Relaxed structures from a DFT study of Si on Al's site at the 1/2⟨110⟩ 60° dislocation in Al (Fm-3m)

They can include metastable forms and reference structures, such as a clean host or a free molecule. Learned potentials proposed many of the starting structures, and made any amorphous part.

The defect in the dipole's cell (Al629Si), relaxed in PBEsol with the first 426 atoms held:
630
Lattice="43.3893 0 -0.7098 1.2841 27.7781 0.7352 0 0 8.5178" pbc="T T T"
Al 42.283 10.453 -0.291
Al 39.009 12.646 -0.262
Al 24.313 5.518 -0.17
Al 40.767 8.048 -0.192
Al 37.442 10.248 -0.186
Al 34.174 12.468 -0.155
Al 36.067 0.99 -0.058
Al 32.639 3.179 -0.118
Al 37.671 3.33 -0.068
Al 29.294 5.449 -0.14
Al 34.268 5.519 -0.109
Al 39.254 5.678 -0.104
Al 26.018 7.792 -0.125
Al 30.944 7.769 -0.119
Al 21.109 7.94 -0.125
Al 35.867 7.873 -0.133
Al 27.684 10.086 -0.096
Al 32.569 10.109 -0.125
Al 22.811 10.21 -0.08
Al 41.154 1.187 -0.003
Al 42.734 3.523 -0.03
Al 2.209 8.272 0.344
Al 3.698 10.674 0.251
Al 0.896 5.864 0.652
Al 2.873 1.386 0.794
Al 4.491 3.717 0.83
Al 39.265 24.295 0.781
Al 44.328 24.488 0.819
Al 40.845 26.63 0.753
Al 41.233 19.77 0.943
Al 42.745 22.14 0.854
Al 8.019 1.49 0.991
Al 42.991 15.171 1.014
Al 39.718 17.365 1.043
Al 13.153 1.408 1.09
Al 9.747 3.768 1.118
Al 6.125 5.994 1.135
Al 41.42 12.756 1.096
Al 38.171 14.949 1.142
Al 14.944 3.61 1.175
Al 21.814 5.596 1.242
Al 43.195 8.152 1.166
Al 39.868 10.345 1.187
Al 36.594 12.546 1.214
Al 35.153 3.246 1.332
Al 26.805 5.466 1.262
Al 31.78 5.468 1.298
Al 36.758 5.592 1.316
Al 16.768 5.804 1.251
Al 41.759 5.77 1.322
Al 11.492 6.012 1.274
Al 28.48 7.762 1.299
Al 33.406 7.808 1.298
Al 23.559 7.853 1.292
Al 18.676 8.045 1.302
Al 38.322 7.954 1.264
Al 13.914 8.303 1.338
Al 25.244 10.131 1.331
Al 30.127 10.079 1.312
Al 35.008 10.167 1.269
Al 38.609 1.086 1.392
Al 40.196 3.424 1.367
Al 9.278 8.399 1.398
Al 20.391 10.314 1.353
Al 15.6 10.571 1.396
Al 17.28 12.84 1.433
Al 10.841 10.766 1.463
Al 12.485 13.056 1.479
Al 14.131 15.335 1.505
Al 9.285 15.421 1.545
Al 15.8 17.611 1.541
Al 2.543 26.828 1.519
Al 4.59 8.361 1.597
Al 6.091 10.733 1.584
Al 7.673 13.087 1.55
Al 4.438 15.35 1.617
Al 1.169 17.57 1.647
Al 6.042 17.709 1.586
Al 10.927 17.733 1.557
Al 2.744 19.945 1.594
Al 12.593 20.028 1.586
Al 7.667 20.05 1.58
Al 4.342 22.299 1.57
Al 14.298 22.302 1.631
Al 9.317 22.37 1.6
Al 5.97 24.639 1.578
Al 7.621 26.969 1.622
Al 2.851 12.971 1.67
Al 10.992 24.67 1.651
Al 12.698 26.944 1.728
Al 1.298 10.569 1.763
Al 1.9 3.621 2.147
Al 38.295 26.529 2.14
Al 0.314 1.288 2.159
Al 3.465 5.945 2.217
Al 41.802 24.394 2.223
Al 43.389 26.731 2.198
Al 5.437 1.463 2.298
Al 43.678 19.864 2.326
Al 40.24 22.048 2.268
Al 7.12 3.751 2.441
Al 43.83 12.869 2.449
Al 42.132 17.473 2.403
Al 38.805 19.665 2.425
Al 15.714 1.298 2.523
Al 10.59 1.477 2.476
Al 42.283 10.453 2.548
Al 40.58 15.061 2.495
Al 37.313 17.248 2.538
Al 17.508 3.488 2.596
Al 12.357 3.721 2.583
Al 40.767 8.048 2.648
Al 39.009 12.646 2.577
Al 32.639 3.179 2.722
Al 29.294 5.449 2.7
Al 24.312 5.518 2.669
Al 34.268 5.519 2.73
Al 19.304 5.694 2.663
Al 39.254 5.678 2.736
Al 14.176 5.92 2.684
Al 8.78 6.023 2.666
Al 26.018 7.792 2.714
Al 30.943 7.769 2.72
Al 21.109 7.94 2.714
Al 35.867 7.873 2.706
Al 16.274 8.166 2.736
Al 27.684 10.086 2.743
Al 32.569 10.109 2.714
Al 37.442 10.248 2.653
Al 34.174 12.468 2.684
Al 36.067 0.99 2.781
Al 41.154 1.187 2.837
Al 37.671 3.33 2.771
Al 42.734 3.523 2.809
Al 11.592 8.408 2.785
Al 22.811 10.21 2.76
Al 17.988 10.436 2.791
Al 13.221 10.698 2.846
Al 19.672 12.708 2.832
Al 6.946 8.365 2.88
Al 8.466 10.761 2.934
Al 14.886 12.964 2.875
Al 10.078 13.096 2.929
Al 16.541 15.235 2.907
Al 11.711 15.399 2.942
Al 5.264 13.044 3.023
Al 6.861 15.402 2.995
Al 3.602 17.651 3.031
Al 8.484 17.739 2.988
Al 13.367 17.689 2.969
Al 5.204 20.01 3.003
Al 15.051 19.967 3.008
Al 10.131 20.057 3.002
Al 1.852 22.226 2.984
Al 6.83 22.35 3.002
Al 11.806 22.353 3.037
Al 3.457 24.572 2.968
Al 8.481 24.676 3.034
Al 5.082 26.911 2.983
Al 3.698 10.674 3.091
Al 2.017 15.271 3.087
Al 13.506 24.626 3.097
Al 10.161 26.978 3.105
Al 2.209 8.272 3.184
Al 15.237 26.868 3.173
Al 0.896 5.864 3.491
Al 2.873 1.386 3.633
Al 39.265 24.295 3.62
Al 40.845 26.63 3.592
Al 4.491 3.717 3.669
Al 42.745 22.14 3.694
Al 44.328 24.488 3.658
Al 8.019 1.49 3.83
Al 41.233 19.77 3.782
Al 13.153 1.408 3.929
Al 41.42 12.756 3.935
Al 42.991 15.171 3.853
Al 39.718 17.365 3.882
Al 14.944 3.61 4.014
Al 9.747 3.768 3.958
Al 6.125 5.994 3.974
Al 43.195 8.152 4.005
Al 39.868 10.345 4.027
Al 38.171 14.949 3.981
Al 26.805 5.466 4.102
Al 31.78 5.468 4.137
Al 21.814 5.596 4.082
Al 16.768 5.804 4.09
Al 11.492 6.012 4.114
Al 28.48 7.762 4.138
Al 33.406 7.808 4.137
Al 23.559 7.853 4.131
Al 18.676 8.045 4.142
Al 38.322 7.954 4.104
Al 35.008 10.167 4.108
Al 36.594 12.546 4.053
Al 38.609 1.086 4.231
Al 35.153 3.246 4.171
Al 40.196 3.424 4.206
Al 36.758 5.592 4.155
Al 41.759 5.77 4.161
Al 13.914 8.303 4.177
Al 9.278 8.399 4.238
Al 25.244 10.131 4.17
Al 30.127 10.079 4.152
Al 20.391 10.314 4.192
Al 15.6 10.571 4.235
Al 10.841 10.766 4.302
Al 17.28 12.84 4.272
Al 12.485 13.056 4.318
Al 14.131 15.335 4.344
Al 4.59 8.361 4.436
Al 6.091 10.733 4.423
Al 7.673 13.087 4.389
Al 9.285 15.421 4.384
Al 15.8 17.611 4.38
Al 6.042 17.709 4.425
Al 10.927 17.733 4.397
Al 2.744 19.945 4.433
Al 12.593 20.028 4.425
Al 7.667 20.05 4.419
Al 4.342 22.299 4.409
Al 9.317 22.37 4.44
Al 5.97 24.639 4.417
Al 2.543 26.828 4.358
Al 2.851 12.971 4.509
Al 4.438 15.35 4.456
Al 1.169 17.57 4.487
Al 14.298 22.302 4.47
Al 10.992 24.67 4.49
Al 7.621 26.969 4.461
Al 1.298 10.569 4.602
Al 12.698 26.944 4.567
Al 0.314 1.288 4.998
Al 1.9 3.621 4.986
Al 38.295 26.529 4.98
Al 43.389 26.731 5.037
Al 5.437 1.463 5.137
Al 3.465 5.945 5.056
Al 40.24 22.048 5.107
Al 41.802 24.394 5.062
Al 42.132 17.473 5.243
Al 43.678 19.864 5.165
Al 10.59 1.477 5.316
Al 7.12 3.751 5.281
Al 43.83 12.869 5.289
Al 40.58 15.061 5.334
Al 38.805 19.665 5.265
Al 15.714 1.298 5.362
Al 17.508 3.488 5.436
Al 12.357 3.721 5.422
Al 42.283 10.453 5.387
Al 39.009 12.646 5.417
Al 37.313 17.248 5.377
Al 29.294 5.449 5.539
Al 24.312 5.518 5.508
Al 19.304 5.694 5.502
Al 14.176 5.92 5.523
Al 8.78 6.023 5.506
Al 35.867 7.873 5.545
Al 40.767 8.048 5.487
Al 37.442 10.248 5.493
Al 34.174 12.468 5.523
Al 36.067 0.99 5.62
Al 32.639 3.179 5.561
Al 37.671 3.33 5.61
Al 42.734 3.523 5.648
Al 34.268 5.519 5.57
Al 39.254 5.678 5.575
Al 26.018 7.792 5.553
Al 30.944 7.769 5.56
Al 21.109 7.94 5.553
Al 16.274 8.166 5.576
Al 11.592 8.408 5.624
Al 27.684 10.086 5.582
Al 32.569 10.109 5.554
Al 22.811 10.21 5.599
Al 17.988 10.436 5.63
Al 41.154 1.187 5.676
Al 6.946 8.365 5.72
Al 13.221 10.698 5.685
Al 19.672 12.708 5.671
Al 14.886 12.964 5.714
Al 16.541 15.235 5.746
Al 8.466 10.761 5.773
Al 10.078 13.096 5.768
Al 6.861 15.402 5.835
Al 11.711 15.399 5.781
Al 8.484 17.739 5.827
Al 13.367 17.689 5.809
Al 5.204 20.01 5.842
Al 15.051 19.967 5.847
Al 10.131 20.057 5.841
Al 1.852 22.226 5.823
Al 6.83 22.35 5.841
Al 3.457 24.572 5.807
Al 5.082 26.911 5.823
Al 3.698 10.674 5.93
Al 5.264 13.044 5.863
Al 2.017 15.271 5.926
Al 3.602 17.651 5.871
Al 11.806 22.353 5.877
Al 13.506 24.626 5.936
Al 8.481 24.676 5.873
Al 10.161 26.978 5.945
Al 2.209 8.272 6.023
Al 15.237 26.868 6.012
Al 0.896 5.864 6.33
Al 40.845 26.63 6.432
Al 2.873 1.386 6.472
Al 4.491 3.717 6.508
Al 42.745 22.14 6.533
Al 39.265 24.295 6.459
Al 44.328 24.488 6.497
Al 41.233 19.77 6.622
Al 8.019 1.49 6.669
Al 42.991 15.171 6.692
Al 39.718 17.365 6.722
Al 13.153 1.408 6.769
Al 9.747 3.768 6.797
Al 6.125 5.994 6.814
Al 43.195 8.152 6.845
Al 41.42 12.756 6.775
Al 38.171 14.949 6.82
Al 14.944 3.61 6.853
Al 26.805 5.466 6.941
Al 21.814 5.596 6.921
Al 16.768 5.804 6.929
Al 38.322 7.954 6.943
Al 35.008 10.167 6.948
Al 39.868 10.345 6.866
Al 36.594 12.546 6.893
Al 35.153 3.246 7.01
Al 40.196 3.424 7.046
Al 31.78 5.468 6.976
Al 36.758 5.592 6.995
Al 41.759 5.77 7
Al 11.493 6.012 6.953
Al 28.48 7.762 6.977
Al 33.406 7.808 6.976
Al 23.559 7.853 6.971
Al 18.676 8.045 6.981
Al 13.914 8.303 7.016
Al 25.244 10.131 7.01
Al 30.127 10.079 6.991
Al 20.391 10.314 7.032
Al 38.609 1.086 7.071
Al 9.278 8.399 7.077
Al 15.6 10.571 7.074
Al 10.841 10.766 7.142
Al 17.28 12.84 7.112
Al 7.673 13.087 7.228
Al 12.485 13.056 7.157
Al 14.131 15.335 7.183
Al 9.285 15.421 7.223
Al 15.8 17.611 7.219
Al 10.927 17.733 7.236
Al 4.342 22.299 7.248
Al 2.543 26.828 7.197
Al 4.59 8.361 7.275
Al 6.091 10.733 7.262
Al 2.851 12.971 7.348
Al 4.438 15.35 7.295
Al 1.169 17.57 7.326
Al 6.042 17.709 7.265
Al 2.744 19.945 7.273
Al 12.593 20.028 7.264
Al 7.667 20.05 7.258
Al 14.298 22.302 7.31
Al 9.317 22.37 7.279
Al 5.97 24.639 7.256
Al 10.992 24.67 7.33
Al 7.621 26.969 7.301
Al 1.298 10.569 7.442
Al 12.698 26.944 7.406
Al 0.314 1.288 7.838
Al 1.9 3.621 7.826
Al 38.295 26.529 7.819
Al 3.465 5.945 7.895
Al 40.24 22.048 7.947
Al 41.802 24.394 7.901
Al 43.389 26.731 7.876
Al 5.437 1.463 7.977
Al 43.678 19.864 8.005
Al 7.12 3.751 8.12
Al 43.83 12.869 8.128
Al 42.132 17.473 8.082
Al 38.805 19.665 8.104
Al 15.714 1.298 8.202
Al 10.59 1.477 8.155
Al 40.58 15.061 8.174
Al 37.313 17.248 8.217
Al 17.508 3.488 8.275
Al 12.357 3.721 8.262
Al 19.304 5.694 8.341
Al 8.78 6.023 8.345
Al 14.176 5.92 8.362
Al 16.274 8.166 8.415
Al 11.592 8.408 8.464
Al 17.988 10.436 8.47
Al 13.221 10.698 8.524
Al 19.672 12.708 8.511
Al 6.946 8.365 8.559
Al 8.466 10.761 8.613
Al 14.886 12.964 8.553
Al 10.078 13.096 8.607
Al 16.541 15.235 8.586
Al 11.711 15.399 8.621
Al 13.367 17.689 8.648
Al 3.457 24.572 8.647
Al 5.264 13.044 8.702
Al 6.861 15.402 8.674
Al 3.602 17.651 8.71
Al 8.484 17.739 8.667
Al 5.204 20.01 8.681
Al 15.051 19.967 8.687
Al 10.131 20.057 8.68
Al 1.852 22.226 8.663
Al 6.83 22.35 8.681
Al 11.806 22.353 8.716
Al 8.481 24.676 8.713
Al 5.082 26.911 8.662
Al 2.017 15.271 8.766
Al 13.506 24.626 8.776
Al 10.161 26.978 8.784
Al 15.237 26.868 8.852
Al 25.914 0.873 -0.266
Al 20.829 1.056 -0.304
Al 30.985 0.845 -0.161
Al 27.618 3.149 -0.19
Al 22.584 3.27 -0.233
Al 29.324 12.401 -0.083
Al 30.936 14.733 -0.089
Al 24.481 12.488 -0.043
Al 26.128 14.768 -0.017
Al 29.351 19.401 0.064
Si 27.01 21.883 0.199
Al 32.496 21.823 0.327
Al 28.819 24.001 0.342
Al 23.671 24.205 0.287
Al 25.459 26.412 0.372
Al 30.575 26.313 0.471
Al 34.124 24.103 0.631
Al 35.736 26.433 0.667
Al 37.713 21.954 0.81
Al 23.374 0.951 1.128
Al 18.275 1.175 1.109
Al 36.402 19.547 1.119
Al 28.449 0.838 1.196
Al 25.105 3.192 1.203
Al 20.055 3.372 1.179
Al 34.912 17.143 1.212
Al 33.528 0.907 1.317
Al 30.129 3.142 1.266
Al 31.75 12.417 1.306
Al 33.346 14.774 1.278
Al 26.901 12.423 1.359
Al 22.072 12.586 1.393
Al 28.531 14.731 1.372
Al 23.728 14.861 1.426
Al 30.142 17.056 1.37
Al 31.672 19.45 1.423
Al 18.94 15.112 1.468
Al 25.396 17.133 1.456
Al 20.623 17.382 1.509
Al 27.019 19.5 1.487
Al 22.332 19.65 1.564
Al 17.502 19.88 1.586
Al 29.84 21.787 1.627
Al 24.464 21.892 1.603
Al 19.311 22.125 1.636
Al 26.244 24.108 1.727
Al 21.11 24.327 1.703
Al 16.028 24.549 1.694
Al 28.021 26.335 1.823
Al 22.901 26.518 1.779
Al 17.786 26.761 1.766
Al 31.498 24.066 1.857
Al 33.172 26.355 2.002
Al 35.143 21.873 2.083
Al 36.708 24.197 2.154
Al 20.829 1.056 2.535
Al 25.915 0.873 2.573
Al 22.584 3.271 2.606
Al 35.76 14.846 2.632
Al 30.989 0.849 2.679
Al 27.619 3.148 2.65
Al 32.518 17.084 2.72
Al 34.021 19.457 2.709
Al 29.324 12.401 2.756
Al 24.482 12.487 2.796
Al 30.937 14.733 2.752
Al 26.129 14.774 2.821
Al 27.764 17.087 2.831
Al 21.333 14.981 2.867
Al 23.012 17.25 2.903
Al 18.22 17.507 2.947
Al 29.324 19.429 2.898
Al 24.699 19.518 2.953
Al 19.935 19.774 2.998
Al 27.149 21.835 3.02
Al 21.853 22.013 3.047
Al 16.799 22.224 3.058
Al 23.672 24.203 3.127
Al 18.561 24.447 3.12
Al 32.481 21.822 3.167
Al 28.878 24.055 3.18
Al 25.458 26.413 3.214
Al 20.34 26.641 3.191
Al 30.593 26.328 3.31
Al 34.115 24.1 3.47
Al 35.735 26.431 3.506
Al 37.712 21.954 3.649
Al 18.274 1.175 3.948
Al 28.45 0.839 4.035
Al 23.374 0.951 3.967
Al 25.106 3.192 4.044
Al 20.054 3.371 4.018
Al 36.403 19.545 3.958
Al 30.129 3.142 4.106
Al 31.749 12.418 4.145
Al 33.347 14.774 4.118
Al 34.913 17.143 4.051
Al 33.528 0.907 4.156
Al 26.901 12.424 4.197
Al 22.072 12.586 4.232
Al 28.53 14.736 4.21
Al 30.14 17.064 4.206
Al 23.727 14.859 4.266
Al 18.94 15.112 4.308
Al 25.392 17.132 4.293
Al 20.624 17.382 4.347
Al 31.658 19.451 4.261
Al 27.015 19.439 4.353
Al 22.34 19.652 4.401
Al 17.501 19.881 4.425
Al 29.835 21.798 4.476
Al 24.449 21.896 4.452
Al 19.312 22.126 4.476
Al 21.106 24.33 4.543
Al 16.028 24.549 4.533
Al 26.257 24.102 4.562
Al 22.899 26.517 4.618
Al 17.786 26.761 4.605
Al 31.49 24.068 4.699
Al 28.022 26.34 4.666
Al 33.174 26.355 4.842
Al 35.142 21.873 4.922
Al 36.709 24.197 4.993
Al 25.915 0.871 5.415
Al 20.828 1.055 5.374
Al 22.585 3.271 5.446
Al 30.99 0.849 5.518
Al 27.618 3.149 5.489
Al 35.761 14.846 5.471
Al 34.017 19.458 5.544
Al 29.324 12.402 5.594
Al 24.481 12.487 5.634
Al 30.936 14.734 5.59
Al 32.518 17.085 5.556
Al 26.128 14.773 5.66
Al 21.333 14.98 5.706
Al 27.766 17.078 5.681
Al 23.012 17.25 5.742
Al 29.324 19.43 5.746
Al 18.22 17.506 5.786
Al 24.699 19.518 5.802
Al 19.935 19.774 5.835
Al 27.138 21.829 5.885
Al 21.852 22.013 5.887
Al 16.799 22.224 5.896
Al 32.471 21.825 6.008
Al 28.876 24.056 6.025
Al 23.676 24.2 5.966
Al 18.56 24.447 5.96
Al 20.34 26.64 6.031
Al 25.46 26.411 6.052
Al 30.593 26.327 6.152
Al 34.112 24.098 6.31
Al 35.733 26.43 6.346
Al 37.714 21.954 6.488
Al 23.374 0.952 6.807
Al 18.275 1.175 6.788
Al 36.401 19.545 6.796
Al 28.449 0.838 6.876
Al 30.129 3.142 6.946
Al 25.105 3.193 6.882
Al 20.053 3.372 6.858
Al 34.913 17.143 6.889
Al 33.526 0.906 6.996
Al 26.901 12.424 7.037
Al 31.749 12.417 6.984
Al 33.346 14.774 6.956
Al 30.142 17.061 7.045
Al 22.071 12.586 7.071
Al 28.532 14.733 7.051
Al 23.727 14.86 7.104
Al 18.939 15.112 7.147
Al 25.394 17.131 7.131
Al 31.668 19.449 7.097
Al 20.623 17.382 7.187
Al 27.016 19.472 7.221
Al 22.331 19.65 7.238
Al 17.502 19.881 7.264
Al 29.806 21.786 7.325
Al 24.455 21.887 7.301
Al 19.312 22.126 7.315
Al 26.249 24.099 7.399
Al 21.111 24.326 7.382
Al 16.028 24.549 7.372
Al 17.787 26.761 7.444
Al 31.482 24.06 7.543
Al 28.023 26.331 7.509
Al 22.903 26.517 7.456
Al 33.167 26.352 7.682
Al 35.147 21.873 7.761
Al 36.709 24.197 7.831
Al 35.76 14.847 8.31
Al 32.52 17.083 8.397
Al 34.022 19.454 8.384
Al 21.332 14.977 8.545
Al 27.764 17.072 8.516
Al 23.009 17.242 8.581
Al 18.22 17.506 8.625
Al 24.675 19.489 8.637
Al 19.933 19.774 8.675
Al 21.857 22.01 8.726
Al 16.799 22.225 8.736
Al 18.561 24.446 8.799
Al 20.342 26.64 8.87
